Relaxed point defects in CoNi (P4/mmm)

Each is one defect in a periodic cell, named by the atoms that it adds and removes. Nearby atoms may have rearranged, and its site needn't be the most stable one. Unless it was free, the lattice is the bulk crystal's, which may come from another functional.

Cu in place of one Co atom (Co31CuNi32, net moment 79.3 μB), relaxed in r2SCAN:
64
Lattice="-9.7183 0 0 0 -9.7183 0 4.8592 4.8592 7.2044" pbc="T T T"
Co -7.296 -7.296 0
Co -4.859 -7.287 0
Co -2.423 -7.296 0
Co 0 -7.25 0
Co -7.287 -4.859 0
Co -4.859 -4.859 0
Co -2.431 -4.859 0
Co 0 -4.859 0
Co 0 -2.468 0
Co -7.296 -2.423 0
Co -4.859 -2.431 0
Co -2.423 -2.423 0
Co -7.25 0 0
Co -4.859 0 0
Co -2.468 0 0
Cu 0 0 0
Ni -8.493 -8.493 1.809
Ni -1.225 -8.493 1.809
Ni -6.074 -6.074 1.799
Ni -3.644 -6.074 1.799
Ni -1.215 -6.071 1.805
Ni 1.215 -6.071 1.805
Ni -6.074 -3.644 1.799
Ni -3.644 -3.644 1.799
Ni -1.215 -3.647 1.805
Ni 1.215 -3.647 1.805
Ni -8.493 -1.225 1.809
Ni -6.071 -1.215 1.805
Ni -3.647 -1.215 1.805
Ni -1.225 -1.225 1.809
Ni -6.071 1.215 1.805
Ni -3.647 1.215 1.805
Co -4.859 -7.287 3.601
Co -7.287 -4.859 3.601
Co -4.859 -4.859 3.611
Co -2.432 -4.859 3.601
Co 0 -4.859 3.602
Co -4.859 -2.432 3.601
Co -2.43 -2.43 3.602
Co 0 -2.428 3.603
Co 2.43 -2.43 3.602
Co -4.859 0 3.602
Co -2.428 0 3.603
Co 0 0 3.594
Co 2.428 0 3.603
Co -2.43 2.43 3.602
Co 0 2.428 3.603
Co 2.43 2.43 3.602
Ni -1.212 -6.074 5.4
Ni 1.212 -6.074 5.4
Ni -3.634 -3.634 5.395
Ni -1.212 -3.644 5.4
Ni 1.212 -3.644 5.4
Ni 3.634 -3.634 5.395
Ni -6.074 -1.212 5.4
Ni -3.644 -1.212 5.4
Ni -1.215 -1.215 5.405
Ni 1.215 -1.215 5.405
Ni -6.074 1.212 5.4
Ni -3.644 1.212 5.4
Ni -1.215 1.215 5.405
Ni 1.215 1.215 5.405
Ni -3.634 3.634 5.395
Ni 3.634 3.634 5.395

Cu in place of one Ni atom (Co32CuNi31, net moment 80.6 μB), relaxed in r2SCAN:
64
Lattice="-9.7183 0 0 0 -9.7183 0 4.8592 4.8592 7.2044" pbc="T T T"
Co -4.86 -4.86 0.003
Co -2.429 -4.86 0.003
Co -4.86 -2.429 0.003
Co -2.429 -2.429 0.003
Ni -6.076 -6.076 1.801
Ni -3.644 -6.075 1.801
Ni -1.213 -6.076 1.801
Ni 1.215 -6.06 1.801
Ni -6.075 -3.644 1.801
Ni -3.644 -3.644 1.801
Ni -1.214 -3.644 1.801
Ni 1.215 -3.644 1.801
Ni -6.076 -1.213 1.801
Ni -3.644 -1.214 1.801
Ni -1.213 -1.213 1.801
Ni 1.215 -1.228 1.801
Ni -6.06 1.215 1.801
Ni -3.644 1.215 1.801
Ni -1.228 1.215 1.801
Cu 1.215 1.215 1.801
Co -4.86 -4.86 3.599
Co -2.429 -4.86 3.599
Co 0 -4.86 3.603
Co 2.429 -4.86 3.603
Co -4.86 -2.429 3.599
Co -2.429 -2.429 3.599
Co 0 -2.429 3.603
Co 2.429 -2.429 3.603
Co -4.86 0 3.603
Co -2.429 0 3.603
Co -0.006 -0.006 3.616
Co 2.435 -0.006 3.616
Co -4.86 2.429 3.603
Co -2.429 2.429 3.603
Co -0.006 2.435 3.616
Co 2.435 2.435 3.616
Ni -3.644 -6.074 5.401
Ni -6.074 -3.644 5.401
Ni -3.644 -3.644 5.393
Ni -1.215 -3.644 5.401
Ni 1.215 -3.644 5.403
Ni -3.644 -1.215 5.401
Ni -1.215 -1.215 5.403
Ni 1.215 -1.215 5.405
Ni 3.644 -1.215 5.403
Ni -3.644 1.215 5.403
Ni -1.215 1.215 5.405
Ni 1.215 1.215 5.413
Ni 3.644 1.215 5.405
Ni -1.215 3.644 5.403
Ni 1.215 3.644 5.405
Ni 3.644 3.644 5.403
Co -4.865 -4.865 7.191
Co -2.424 -4.865 7.191
Co -4.865 -2.424 7.191
Co -2.424 -2.424 7.191
Co -0.001 -2.43 7.203
Co 2.43 -2.43 7.203
Co -2.43 -0.001 7.203
Co 4.859 -0.001 7.203
Co -2.43 2.43 7.203
Co 4.859 2.43 7.203
Co -0.001 4.859 7.203
Co 2.43 4.859 7.203
